Relaxed point defects in Cd2Te2O7 (P-1)

Each is one defect in a periodic cell, named by the atoms that it adds and removes. Nearby atoms may have rearranged, and its site needn't be the most stable one. Unless it was free, the lattice is the bulk crystal's, which may come from another functional.

Cd in place of one Te atom (Cd17O56Te15, charge -4), loosely relaxed in r2SCAN:
88
Lattice="-5.5952 8.1458 -0.0022 -1.9343 -0.0917 -9.8323 -9.2963 -8.1498 0.0061" pbc="T T T"
Cd -13.183 -0.075 -9.778
Cd -5.697 -0.19 -9.658
O -11.358 1.048 -9.169
O -14.92 1.183 -9.168
O -7.456 1.177 -9.202
O -3.863 1.094 -9.105
Cd -11.281 -2.953 -8.754
O -12.945 -4.522 -8.685
Cd -7.382 -3.05 -8.707
O -10.877 3.557 -8.727
Cd -5.717 4.88 -8.67
Cd -9.362 5.229 -8.737
O -9.702 -4.454 -8.418
O -9.494 -1.452 -8.306
O -7.768 3.634 -8.35
O -7.409 6.615 -8.289
O -5.605 -1.833 -8.241
O -13.099 -1.628 -8.116
O -13.094 2.609 -7.703
Te -11.224 2.089 -7.609
Te -9.352 -6.043 -7.491
Te -7.541 1.962 -7.45
Te -3.775 2.045 -7.456
O -5.662 2.508 -7.472
O -9.426 1.449 -7.395
O -11.177 -6.619 -7.342
O -7.274 0.244 -6.677
O -14.454 0.341 -6.656
O -8.017 -2.6 -6.536
Te -9.299 -1.245 -6.457
O -11.7 0.4 -6.542
O -5.887 5.612 -6.471
Te -13.007 -0.999 -6.367
O -4.056 0.521 -6.376
O -8.904 5.672 -6.39
Te -7.411 6.783 -6.404
O -11.042 -2.25 -6.322
Cd -5.549 -1.223 -6.153
O -11.127 2.969 -5.972
O -3.593 3.235 -5.997
O -9.375 -5.342 -5.729
O -7.632 2.732 -5.686
Cd -5.593 3.941 -5.051
Cd -7.364 -4.069 -5.016
Cd -11.149 -3.956 -4.866
Cd -9.401 4.149 -4.884
O -5.636 -2.739 -4.601
O -9.2 -2.97 -3.968
O -7.301 5.183 -4.028
O -13.171 -3.183 -3.857
Te -7.535 1.406 -3.581
Te -9.321 -6.695 -3.508
O -7.695 -5.699 -3.467
Te -11.261 0.819 -3.464
O -5.917 2.416 -3.479
Te -3.751 0.847 -3.438
O -9.115 2.487 -3.408
O -10.817 -5.548 -3.324
O -12.645 -0.527 -3.287
O -9.863 -0.462 -3.285
O -5.16 -0.38 -3.325
O -2.304 -0.445 -3.325
O -5.575 6.55 -2.434
O -3.682 -2.744 -2.272
Te -5.648 -2.318 -2.28
Te -9.339 -2.169 -2.28
O -7.625 -1.394 -2.336
Te -7.442 5.947 -2.327
O -11.201 -2.731 -2.23
Te -13.068 -2.267 -2.238
O -11.236 1.433 -1.718
O -7.526 1.53 -1.662
O -9.265 -6.652 -1.608
O -3.695 1.441 -1.646
O -9.027 -3.731 -1.24
O -7.112 4.426 -1.244
Cd -5.61 2.778 -1.06
Cd -9.269 3.046 -1.102
O -3.968 4.332 -1.108
Cd -7.41 -5.254 -0.987
Cd -11.153 -5.196 -1.027
O -5.634 -3.959 -0.881
O -1.936 -1.165 -0.754
O -12.954 -1.263 -0.657
O -5.53 -1.268 -0.691
O -9.573 -1.256 -0.64
Cd -7.465 -0.063 -0.194
Cd -0.027 0.004 -0.046

Cd in place of one Te atom (Cd17O56Te15, charge -1, atomic moments summing to 0.9 μB), loosely relaxed in r2SCAN:
88
Lattice="-5.5952 8.1458 -0.0022 -1.9343 -0.0917 -9.8323 -9.2963 -8.1498 0.0061" pbc="T T T"
Cd -11.237 -8.2 -9.793
Cd -5.68 -0.144 -9.764
O -11.349 1.121 -9.163
O -14.843 1.206 -9.213
O -7.433 1.195 -9.184
O -3.949 1.114 -9.135
O -10.981 3.65 -8.796
Cd -9.35 5.195 -8.8
O -12.922 -4.506 -8.688
Cd -7.584 -3.131 -8.707
Cd -11.242 -2.945 -8.708
Cd -5.732 4.906 -8.655
O -9.61 -4.411 -8.485
O -5.707 -1.883 -8.381
O -9.301 -1.494 -8.261
O -7.8 3.659 -8.332
O -7.576 6.604 -8.245
O -13.053 -1.594 -8.116
O -13.09 2.662 -7.674
Te -11.234 2.16 -7.594
O -11.187 -6.587 -7.506
Te -9.353 -6.029 -7.542
Te -3.787 2.082 -7.488
O -5.669 2.56 -7.479
O -9.434 1.524 -7.389
Te -7.527 2.002 -7.437
O -14.484 0.35 -6.691
O -7.268 0.277 -6.676
O -11.702 0.499 -6.515
O -6.005 5.609 -6.466
O -7.768 -2.469 -6.377
Te -9.222 -1.244 -6.395
Te -13.011 -0.907 -6.392
O -4.033 0.522 -6.435
Te -7.526 6.782 -6.37
O -10.933 -2.248 -6.338
Cd -5.563 -1.123 -6.27
O -9.147 5.765 -6.312
O -11.127 3.152 -6.015
O -3.594 3.214 -5.989
O -9.429 -5.329 -5.794
O -7.614 2.74 -5.663
Cd -7.488 -4.18 -4.995
Cd -5.565 3.979 -5.017
Cd -11.169 -3.977 -4.883
Cd -9.355 4.095 -4.878
O -9.264 -3.006 -3.96
O -7.363 5.166 -4.017
O -5.707 -3.166 -3.926
O -13.114 -3.184 -3.819
Te -7.516 1.381 -3.599
Te -9.373 -6.783 -3.473
O -7.733 -5.799 -3.469
O -5.136 -0.587 -3.511
Te -3.77 0.799 -3.495
O -5.861 2.346 -3.513
Te -11.193 0.778 -3.419
O -9.093 2.463 -3.394
O -10.873 -5.625 -3.348
O -2.308 -0.46 -3.298
O -12.581 -0.542 -3.205
O -9.755 -0.481 -3.198
O -7.446 -1.651 -2.482
O -5.571 6.511 -2.454
Te -9.298 -2.232 -2.263
Te -5.594 -2.224 -2.312
Te -7.437 5.955 -2.323
O -3.721 -2.68 -2.198
Te -13.045 -2.277 -2.191
O -11.17 -2.699 -2.059
O -3.782 1.361 -1.712
O -11.169 1.48 -1.696
O -7.485 1.478 -1.682
O -9.33 -6.693 -1.587
O -7.169 4.393 -1.281
O -9.027 -3.782 -1.226
Cd -9.263 3.062 -1.164
Cd -7.432 -5.305 -1.082
Cd -11.142 -5.144 -1.051
O -5.803 -3.739 -1.14
Cd -5.613 2.775 -1.091
O -3.972 4.306 -1.086
O -5.523 -1.11 -0.806
O -1.916 -1.199 -0.719
O -12.988 -1.283 -0.59
O -9.354 -1.241 -0.647
Cd -7.452 0.038 -0.057
Cd -11.186 -0.035 -0.002

Cd in place of one O atom (Cd17O55Te16, charge +2), loosely relaxed in r2SCAN:
88
Lattice="-5.5952 8.1458 -0.0022 -1.9343 -0.0917 -9.8323 -9.2963 -8.1498 0.0061" pbc="T T T"
Cd -13.105 -0.132 -9.804
Cd -5.628 -0.039 -9.804
O -11.336 1.15 -9.277
O -3.824 1.132 -9.16
O -7.441 1.18 -9.212
O -14.925 0.969 -8.993
Cd -7.47 -2.975 -8.812
O -12.843 -4.473 -8.75
O -11.105 3.703 -8.727
Cd -5.73 4.999 -8.718
Cd -9.404 5.21 -8.74
Cd -11.258 -2.94 -8.643
O -7.805 3.708 -8.533
O -9.707 -4.56 -8.381
O -9.474 -1.491 -8.312
O -7.557 6.584 -8.219
O -13.118 -1.602 -8.074
O -5.594 -1.547 -8.126
Te -11.222 2.099 -7.661
O -5.653 2.627 -7.679
Te -7.53 2.125 -7.566
Te -3.777 2.164 -7.577
O -13.134 2.504 -7.632
O -9.397 1.504 -7.481
Te -9.432 -6.161 -7.399
O -11.266 -6.691 -7.243
O -7.101 0.364 -6.69
O -7.787 -2.314 -6.598
O -11.651 0.372 -6.634
Te -9.376 -1.24 -6.456
O -4.282 0.491 -6.524
O -5.934 5.594 -6.468
Te -5.638 -0.865 -6.396
O -14.501 0.336 -6.431
O -10.889 -2.386 -6.288
Te -13.058 -0.963 -6.337
O -9.128 5.708 -6.3
Te -7.488 6.698 -6.332
O -11.087 3.019 -6.019
O -3.647 3.148 -5.997
Cd -7.449 -4.196 -5.751
O -7.617 2.813 -5.816
O -9.417 -5.307 -5.717
Cd -5.596 3.942 -5.025
Cd -11.203 -4.029 -4.775
Cd -9.363 4.076 -4.833
O -7.329 5.209 -4.065
O -9.093 -2.954 -3.983
O -13.164 -3.155 -3.875
O -5.914 -3.278 -3.815
Te -7.51 1.316 -3.558
Te -3.715 0.783 -3.451
O -5.906 2.33 -3.535
Te -9.309 -6.792 -3.441
Te -11.157 0.794 -3.416
O -9.151 2.348 -3.44
O -10.954 -5.792 -3.342
O -5.143 -0.583 -3.3
Cd -7.578 -4.616 -3.187
O -12.56 -0.536 -3.243
O -2.295 -0.482 -3.198
O -9.714 -0.439 -3.157
O -3.761 -2.795 -2.38
O -11.127 -2.776 -2.261
Te -9.292 -2.187 -2.265
Te -5.592 -2.227 -2.254
O -7.432 -1.544 -2.297
Te -7.454 5.891 -2.325
O -5.585 6.475 -2.294
Te -13.03 -2.292 -2.229
O -7.493 1.449 -1.677
O -11.268 1.499 -1.693
O -3.764 1.456 -1.723
O -9.205 -6.654 -1.523
O -8.879 -3.848 -1.436
O -7.259 4.293 -1.351
Cd -9.274 3.031 -1.157
Cd -11.174 -5.18 -1.083
O -5.86 -3.797 -1.127
Cd -5.615 2.82 -1.12
O -3.912 4.296 -1.13
O -2.034 -1.328 -0.681
Cd -7.425 -5.388 -0.575
O -9.448 -1.356 -0.598
O -12.889 -1.309 -0.631
O -5.407 -1.268 -0.643
Cd -7.432 -0.001 -0.108
Cd -5.637 8.022 -0.078

Cd in place of one O atom (Cd17O55Te16, charge +4), loosely relaxed in r2SCAN:
88
Lattice="-5.5952 8.1458 -0.0022 -1.9343 -0.0917 -9.8323 -9.2963 -8.1498 0.0061" pbc="T T T"
Cd -9.422 -0.226 -9.795
O -7.56 1.03 -9.253
O -3.856 1.15 -9.296
O -14.845 1.197 -9.19
O -11.305 1.226 -9.015
O -12.819 -4.403 -8.814
O -8.132 3.527 -8.838
Cd -11.159 -2.902 -8.707
Cd -5.576 5.122 -8.737
Cd -9.389 5.418 -8.606
O -9.525 -4.423 -8.522
Cd -7.529 -3.159 -8.389
O -11.066 3.803 -8.331
O -7.463 6.614 -8.251
O -13.03 -1.534 -8.155
O -9.29 -1.537 -8.092
O -5.72 -1.493 -8.127
O -5.716 2.646 -8.063
Te -7.547 2.116 -7.685
Te -3.822 2.205 -7.724
O -11.271 -6.577 -7.511
Te -9.411 -6.038 -7.521
O -13.127 2.612 -7.401
Te -11.277 2.134 -7.319
O -9.401 1.605 -7.231
O -14.567 0.33 -6.67
O -4.277 0.538 -6.663
O -7.093 0.477 -6.626
O -5.856 5.724 -6.475
Te -13.135 -0.959 -6.396
Te -5.65 -0.771 -6.412
O -11.722 0.431 -6.426
Te -7.419 6.837 -6.363
O -10.961 -2.402 -6.303
O -9.095 5.871 -6.345
O -7.749 -2.458 -6.224
Te -9.348 -1.38 -6.207
O -7.415 3.081 -6.105
O -3.775 3.141 -6.108
O -9.576 -5.363 -5.761
O -11.158 3.049 -5.674
Cd -9.183 4.007 -5.215
Cd -5.608 4.017 -5.023
Cd -7.612 -4.245 -4.928
Cd -11.305 -4.066 -4.891
O -7.406 5.346 -4.189
O -9.32 -2.916 -4.026
O -13.187 -3.244 -3.786
O -8.89 2.372 -3.729
Te -9.428 -6.973 -3.571
O -7.803 -5.978 -3.558
O -5.843 2.309 -3.576
O -11.094 -5.875 -3.478
Te -11.353 0.747 -3.527
Te -3.568 0.992 -3.533
Te -7.402 1.223 -3.547
O -12.7 -0.575 -3.293
O -5.193 -0.444 -3.309
O -2.299 -0.405 -3.204
O -9.893 -0.441 -3.145
O -6.158 -3.685 -2.957
O -7.518 -1.39 -2.593
O -3.886 -2.657 -2.436
Te -5.719 -1.973 -2.374
Te -7.499 5.94 -2.411
Te -9.358 -2.178 -2.302
O -5.644 6.486 -2.337
Te -13.069 -2.271 -2.199
Cd -9.95 3.326 -2.156
O -11.184 -2.766 -2.102
O -3.719 1.483 -1.754
O -11.281 1.578 -1.791
O -9.436 -6.731 -1.696
O -7.41 1.332 -1.657
O -7.315 4.204 -1.712
O -8.913 -3.726 -1.332
Cd -5.468 2.83 -1.277
Cd -7.599 -5.414 -1.101
Cd -11.124 -5.089 -1.137
O -3.975 4.387 -1.029
O -2.113 -1.42 -0.701
O -12.923 -1.177 -0.677
O -5.657 -1.707 -0.558
O -9.373 -1.238 -0.648
Cd -8.07 2.88 -0.144
Cd -3.741 0.018 -0.025
Cd -11.117 0.075 -0.017
Cd -5.603 8.14 -0.046

Cd in place of one O atom (Cd17O55Te16, charge -2), loosely relaxed in r2SCAN:
88
Lattice="-5.5952 8.1458 -0.0022 -1.9343 -0.0917 -9.8323 -9.2963 -8.1498 0.0061" pbc="T T T"
O -3.866 1.036 -9.165
O -11.294 1.128 -9.162
O -14.965 1.191 -9.188
O -7.435 1.2 -9.185
O -12.672 -4.57 -8.874
Cd -11.198 -2.836 -8.775
Cd -7.519 -2.851 -8.659
Cd -5.737 5.031 -8.69
Cd -9.36 5.287 -8.662
O -10.853 3.659 -8.566
O -7.79 3.719 -8.517
O -9.694 -4.468 -8.43
O -12.988 -1.594 -8.094
O -9.428 -1.464 -8.131
O -7.627 6.668 -8.116
O -5.599 -1.559 -8.032
O -5.606 2.653 -7.754
O -13.082 2.535 -7.681
Te -3.721 2.142 -7.649
Te -9.367 -6.071 -7.494
Te -11.187 2.101 -7.536
Te -7.494 2.135 -7.536
O -11.21 -6.669 -7.313
O -9.339 1.506 -7.346
O -14.466 0.308 -6.682
O -7.017 0.403 -6.651
O -7.825 -2.535 -6.45
O -11.613 0.374 -6.541
O -4.212 0.502 -6.511
O -5.941 5.602 -6.481
O -10.957 -2.398 -6.266
Te -13.014 -0.951 -6.34
Te -5.561 -0.864 -6.299
Te -9.334 -1.394 -6.23
O -9.137 5.819 -6.217
Te -7.454 6.749 -6.243
O -3.624 3.176 -6.107
O -11.141 2.974 -5.887
O -9.386 -5.359 -5.75
O -7.551 2.893 -5.819
Cd -7.445 -4.17 -4.968
Cd -5.543 3.962 -5.02
Cd -11.21 -4.053 -4.801
Cd -9.37 4.112 -4.781
O -5.707 -2.906 -4.304
O -9.225 -2.844 -4.102
O -7.296 5.274 -4.132
O -12.854 0.052 -3.893
O -13.135 -3.495 -3.783
Te -9.427 -6.853 -3.614
Te -11.294 0.99 -3.555
O -11.079 -5.839 -3.484
Te -3.711 0.864 -3.492
Te -7.437 1.311 -3.533
O -5.824 2.315 -3.543
O -8.147 -5.513 -3.307
O -10.132 -0.516 -3.289
O -5.155 -0.449 -3.251
O -8.879 2.529 -3.286
O -2.312 -0.43 -3.244
O -7.566 -1.21 -2.733
Te -5.712 -2.199 -2.453
O -3.712 -2.708 -2.393
Te -7.453 5.934 -2.358
Te -9.237 -2.119 -2.341
O -5.617 6.493 -2.344
Te -12.927 -2.312 -2.231
O -10.842 -3.108 -1.979
O -9.636 -6.906 -1.693
O -11.578 1.409 -1.745
O -3.744 1.431 -1.713
O -7.277 1.379 -1.637
O -7.079 4.35 -1.39
O -8.243 -3.347 -1.28
Cd -11.347 -5.247 -1.15
Cd -5.507 2.818 -1.111
O -3.884 4.295 -1.079
Cd -8.747 2.972 -0.969
Cd -8.268 -5.437 -0.893
Cd -5.714 -4.711 -0.678
O -2.056 -1.342 -0.659
O -9.423 -1.128 -0.724
O -5.555 -1.258 -0.602
O -12.989 -1.385 -0.351
Cd -5.609 7.903 -0.124
Cd -7.42 -0.052 -0.014
Cd -3.78 -0.056 -0.002
Cd -11.253 -0.028 -0.007

Cd in place of one O atom (Cd17O55Te16, charge -4), loosely relaxed in r2SCAN:
88
Lattice="-5.5952 8.1458 -0.0022 -1.9343 -0.0917 -9.8323 -9.2963 -8.1498 0.0061" pbc="T T T"
Cd -9.337 -0.213 -9.713
O -7.445 1.144 -9.158
O -3.851 1.066 -9.226
O -14.981 1.258 -9.219
O -11.324 1.115 -9.141
O -12.754 -4.556 -8.786
Cd -11.244 -2.886 -8.712
Cd -5.641 5.018 -8.715
Cd -9.333 5.283 -8.684
Cd -7.453 -2.842 -8.585
O -10.864 3.658 -8.585
O -7.821 3.673 -8.576
O -7.564 6.671 -8.197
O -9.747 -4.433 -8.102
O -13.002 -1.554 -8.116
O -5.521 -1.517 -8.077
O -9.409 -1.679 -8.025
O -5.642 2.628 -7.774
Te -3.766 2.083 -7.629
O -13.099 2.577 -7.607
Te -9.396 -6.131 -7.462
Te -11.212 2.114 -7.533
Te -7.516 2.137 -7.538
O -9.368 1.487 -7.385
O -11.246 -6.699 -7.3
O -14.51 0.271 -6.799
O -7.046 0.448 -6.605
O -4.261 0.516 -6.575
O -11.678 0.475 -6.477
O -5.954 5.502 -6.526
O -7.416 -2.153 -6.426
Te -12.965 -0.977 -6.332
Te -5.701 -0.92 -6.309
O -9.025 5.685 -6.308
Te -7.425 6.695 -6.322
O -11.272 -2.118 -6.226
Te -9.349 -1.439 -6.101
O -3.677 3.143 -6.09
O -11.091 3.052 -5.925
O -7.59 2.908 -5.839
O -9.382 -5.555 -5.653
Cd -7.404 -4.14 -5.111
Cd -11.26 -4.097 -4.966
O -9.312 -2.958 -4.969
Cd -5.561 3.917 -4.986
Cd -9.326 4.133 -4.744
O -5.684 -2.916 -4.28
O -7.26 5.234 -4.116
O -12.907 0.227 -3.806
Te -9.403 -6.806 -3.711
O -13.095 -3.655 -3.724
Te -11.309 1.171 -3.582
O -11.123 -5.86 -3.539
Te -3.632 0.883 -3.531
Te -7.485 1.233 -3.455
O -5.897 2.27 -3.502
O -10.178 -0.297 -3.397
O -8.28 -5.318 -3.326
O -5.06 -0.452 -3.254
O -2.263 -0.434 -3.277
O -8.893 2.513 -3.249
O -7.409 -1.22 -2.679
Te -5.684 -2.142 -2.452
O -3.672 -2.693 -2.396
Te -7.412 5.919 -2.359
O -5.581 6.453 -2.346
Te -12.844 -2.414 -2.214
Te -9.206 -2.241 -2.192
O -9.629 -6.9 -1.754
O -10.932 -3.206 -1.717
O -3.734 1.437 -1.744
O -11.554 1.566 -1.728
O -7.339 1.324 -1.557
O -7.1 4.334 -1.366
Cd -11.347 -5.313 -1.099
Cd -5.546 2.767 -1.105
Cd -8.185 -5.509 -1.001
O -3.983 4.282 -1.021
O -8.247 -3.375 -0.941
Cd -8.785 2.948 -0.946
Cd -5.736 -4.504 -0.737
O -2.019 -1.334 -0.675
O -9.389 -1.115 -0.686
O -5.53 -1.246 -0.584
O -12.916 -1.374 -0.417
Cd -5.568 7.886 -0.219
Cd -11.25 0.025 -0.047
Cd -3.749 -0.048 -0.033

Cd in place of one O atom (Cd17O55Te16, charge +3, atomic moments summing to 0.8 μB), loosely relaxed in r2SCAN:
88
Lattice="-5.5952 8.1458 -0.0022 -1.9343 -0.0917 -9.8323 -9.2963 -8.1498 0.0061" pbc="T T T"
Cd -16.777 -0.075 -9.764
O -3.892 1.082 -9.269
O -7.599 1.055 -9.242
O -14.797 1.175 -9.176
O -11.27 1.299 -9.037
O -12.824 -4.428 -8.851
O -8.113 3.577 -8.879
Cd -11.18 -2.916 -8.698
Cd -5.578 5.135 -8.738
O -9.51 -4.425 -8.646
Cd -9.399 5.471 -8.558
Cd -7.517 -3.098 -8.507
O -11.054 3.858 -8.298
O -7.472 6.593 -8.181
O -13.046 -1.52 -8.147
O -9.308 -1.526 -8.138
O -5.718 -1.421 -8.103
O -5.716 2.658 -8.076
Te -7.556 2.169 -7.7
Te -3.824 2.196 -7.744
O -11.264 -6.576 -7.604
Te -9.41 -5.998 -7.566
O -13.128 2.656 -7.415
Te -11.278 2.173 -7.317
O -9.396 1.693 -7.183
O -14.568 0.398 -6.62
O -7.085 0.573 -6.579
O -4.275 0.582 -6.604
O -11.721 0.458 -6.479
O -5.77 5.791 -6.472
Te -13.176 -0.924 -6.398
Te -5.663 -0.716 -6.389
O -7.741 -2.464 -6.291
O -10.94 -2.437 -6.316
O -9.113 5.908 -6.276
Te -7.405 6.822 -6.27
Te -9.348 -1.402 -6.242
O -7.421 3.247 -6.194
O -3.749 3.172 -6.152
O -9.637 -5.241 -5.882
O -11.19 3.081 -5.651
Cd -9.197 4.023 -5.17
Cd -5.588 3.98 -5.073
Cd -7.704 -4.31 -5.033
Cd -11.321 -4.053 -4.835
O -7.251 5.433 -4.278
O -9.257 -2.918 -4.048
O -13.27 -3.262 -3.77
O -8.835 2.285 -3.829
O -7.794 -6.009 -3.611
O -5.833 2.258 -3.623
Te -9.425 -6.995 -3.474
Te -11.395 0.697 -3.547
Te -3.684 0.954 -3.502
Te -7.369 1.128 -3.541
O -10.929 -5.793 -3.435
O -12.771 -0.603 -3.303
O -9.914 -0.496 -3.196
O -2.343 -0.409 -3.171
O -5.169 -0.268 -3.111
O -3.841 -2.794 -2.808
Te -7.543 5.912 -2.467
Te -5.708 -2.121 -2.415
O -7.563 -1.458 -2.413
Te -9.395 -2.205 -2.309
O -11.239 -2.747 -2.234
Te -13.117 -2.273 -2.191
Cd -9.828 3.148 -2.154
O -5.698 6.475 -2.212
O -6.113 -3.943 -2.051
O -11.287 1.444 -1.814
O -7.332 4.132 -1.848
O -7.452 1.351 -1.666
O -3.661 1.578 -1.746
O -9.341 -6.763 -1.61
O -9.072 -3.789 -1.364
Cd -5.465 2.842 -1.305
Cd -11.101 -5.083 -1.175
Cd -7.557 -5.357 -1.065
O -3.975 4.39 -1.017
O -2.301 -1.581 -0.734
O -12.909 -1.191 -0.665
O -5.472 -1.625 -0.639
O -9.435 -1.281 -0.635
Cd -7.469 -0.185 -0.061
Cd -3.794 0.008 -0.1
Cd -8.028 2.957 -0.118
Cd -11.086 0.078 -0.006

Cd in place of one O atom (Cd17O55Te16, charge -1, atomic moments summing to 0.7 μB), loosely relaxed in r2SCAN:
88
Lattice="-5.5952 8.1458 -0.0022 -1.9343 -0.0917 -9.8323 -9.2963 -8.1498 0.0061" pbc="T T T"
Cd -9.426 -0.054 -9.757
O -3.938 1.088 -9.218
O -7.397 1.168 -9.19
O -14.757 1.302 -9.2
O -11.516 1.117 -9.118
O -12.693 -4.528 -8.847
O -10.909 3.608 -8.7
Cd -5.803 5.046 -8.691
Cd -11.231 -2.853 -8.622
Cd -7.713 -2.75 -8.629
O -7.842 3.694 -8.583
Cd -9.394 5.28 -8.64
O -9.596 -4.391 -8.492
O -13.03 -1.575 -8.061
O -5.649 -1.579 -8.056
O -7.657 6.665 -8.099
O -9.529 -1.402 -8.029
Te -3.758 2.158 -7.676
O -5.63 2.701 -7.747
Te -7.5 2.137 -7.57
O -11.21 -6.661 -7.529
Te -9.39 -6.019 -7.49
O -9.363 1.465 -7.49
Te -11.183 2.091 -7.518
O -13.08 2.659 -7.516
O -14.49 0.385 -6.659
O -7.028 0.429 -6.639
O -4.219 0.487 -6.582
O -11.647 0.432 -6.472
O -5.967 5.593 -6.479
O -7.836 -2.461 -6.421
Te -13.054 -0.912 -6.317
Te -5.589 -0.85 -6.337
O -11.041 -2.342 -6.182
O -9.184 5.829 -6.224
Te -7.481 6.733 -6.22
Te -9.38 -1.371 -6.109
O -3.622 3.109 -6.088
O -7.61 2.913 -5.875
O -11.044 3.04 -5.932
O -9.527 -5.276 -5.789
Cd -7.478 -4.175 -5.042
Cd -5.6 3.915 -5.028
Cd -9.369 4.147 -4.783
Cd -11.273 -4.041 -4.75
O -5.763 -3.018 -4.169
O -9.236 -2.737 -4.195
O -7.327 5.332 -4.182
O -12.744 -0.126 -3.829
O -3.927 4.607 -3.76
Te -9.443 -6.915 -3.606
O -5.833 2.201 -3.567
O -11.009 -5.824 -3.464
O -8.003 -5.682 -3.498
Te -3.786 0.822 -3.483
Te -11.303 0.982 -3.531
Te -7.484 1.243 -3.485
O -8.89 2.526 -3.357
O -5.115 -0.536 -3.202
O -2.292 -0.397 -3.207
O -10.002 -0.414 -3.133
O -7.489 -1.2 -2.736
O -5.574 6.58 -2.472
Te -5.774 -2.29 -2.364
Te -9.187 -2.121 -2.373
Te -7.4 5.992 -2.39
O -3.642 -2.755 -2.279
Te -12.979 -2.337 -2.229
O -10.719 -3.169 -2.012
O -9.511 -6.845 -1.682
O -7.98 -3.388 -1.653
O -11.584 1.387 -1.709
O -3.752 1.425 -1.721
O -7.378 1.437 -1.594
O -6.902 4.4 -1.516
Cd -8.755 3.298 -1.244
Cd -7.961 -5.427 -1.141
Cd -11.295 -5.256 -1.147
Cd -5.489 2.787 -1.094
O -3.85 4.283 -1.047
O -1.98 -1.337 -0.657
O -9.317 -1.291 -0.647
O -5.66 -1.291 -0.532
O -13.111 -1.357 -0.362
Cd -11.253 -0.234 -0.101
Cd -3.79 -0.12 -0.06
Cd -11.085 2.969 -0.06
Cd -5.648 8.023 -0.028

Cd in place of one O atom (Cd17O55Te16, charge -3, atomic moments summing to 0.8 μB), loosely relaxed in r2SCAN:
88
Lattice="-5.5952 8.1458 -0.0022 -1.9343 -0.0917 -9.8323 -9.2963 -8.1498 0.0061" pbc="T T T"
Cd -9.333 -0.218 -9.693
O -11.332 1.14 -9.187
O -7.444 1.131 -9.168
O -3.84 1.076 -9.229
O -14.992 1.267 -9.241
O -12.752 -4.543 -8.79
Cd -11.247 -2.866 -8.686
O -10.967 3.705 -8.693
Cd -5.645 5.029 -8.715
Cd -9.35 5.278 -8.686
O -7.841 3.67 -8.593
Cd -7.45 -2.888 -8.5
O -9.732 -4.416 -8.15
O -7.573 6.661 -8.197
O -13.008 -1.535 -8.116
O -5.539 -1.515 -8.072
O -9.378 -1.681 -8.003
O -5.65 2.634 -7.796
O -13.116 2.609 -7.696
Te -11.235 2.148 -7.584
Te -7.521 2.142 -7.558
Te -3.771 2.102 -7.638
Te -9.404 -6.116 -7.482
O -9.392 1.528 -7.437
O -11.25 -6.673 -7.303
O -14.517 0.291 -6.826
O -7.061 0.446 -6.615
O -4.271 0.523 -6.589
O -11.7 0.533 -6.498
O -5.963 5.502 -6.517
O -7.405 -2.157 -6.357
Te -12.968 -0.941 -6.341
Te -5.695 -0.889 -6.315
O -9.045 5.69 -6.305
Te -7.434 6.693 -6.323
O -11.277 -2.081 -6.225
Te -9.348 -1.428 -6.077
O -3.691 3.147 -6.093
O -11.11 3.137 -6.007
O -7.598 2.897 -5.853
O -9.357 -5.531 -5.677
Cd -7.428 -4.139 -5.076
Cd -11.274 -4.095 -4.968
Cd -5.574 3.911 -4.982
O -9.341 -2.947 -4.947
Cd -9.316 4.106 -4.773
O -5.68 -3.058 -4.098
O -7.288 5.214 -4.102
Te -9.39 -6.822 -3.715
O -13.105 -3.681 -3.718
O -12.874 0.25 -3.743
O -11.132 -5.896 -3.571
Te -11.283 1.211 -3.575
Te -3.6 0.874 -3.537
Te -7.48 1.206 -3.451
O -5.897 2.237 -3.518
O -10.135 -0.238 -3.378
O -8.304 -5.316 -3.305
O -2.245 -0.457 -3.276
O -8.873 2.505 -3.257
O -5.014 -0.495 -3.229
O -7.338 -1.295 -2.608
Te -5.613 -2.136 -2.382
O -5.565 6.437 -2.362
O -3.667 -2.731 -2.31
Te -7.395 5.911 -2.35
Te -12.846 -2.423 -2.227
Te -9.201 -2.255 -2.169
O -9.651 -6.937 -1.774
O -10.907 -3.23 -1.74
O -3.727 1.424 -1.75
O -11.473 1.64 -1.711
O -7.33 1.293 -1.558
O -7.09 4.323 -1.363
Cd -11.362 -5.314 -1.1
Cd -5.537 2.761 -1.121
Cd -8.274 -5.514 -0.974
Cd -8.792 2.93 -0.994
O -3.971 4.281 -1.02
O -8.247 -3.393 -0.929
Cd -5.814 -4.462 -0.8
O -2.001 -1.334 -0.675
O -9.381 -1.131 -0.661
O -5.493 -1.316 -0.537
O -12.909 -1.373 -0.432
Cd -5.557 7.877 -0.215
Cd -11.254 0.026 -0.069
Cd -3.728 -0.041 -0.021
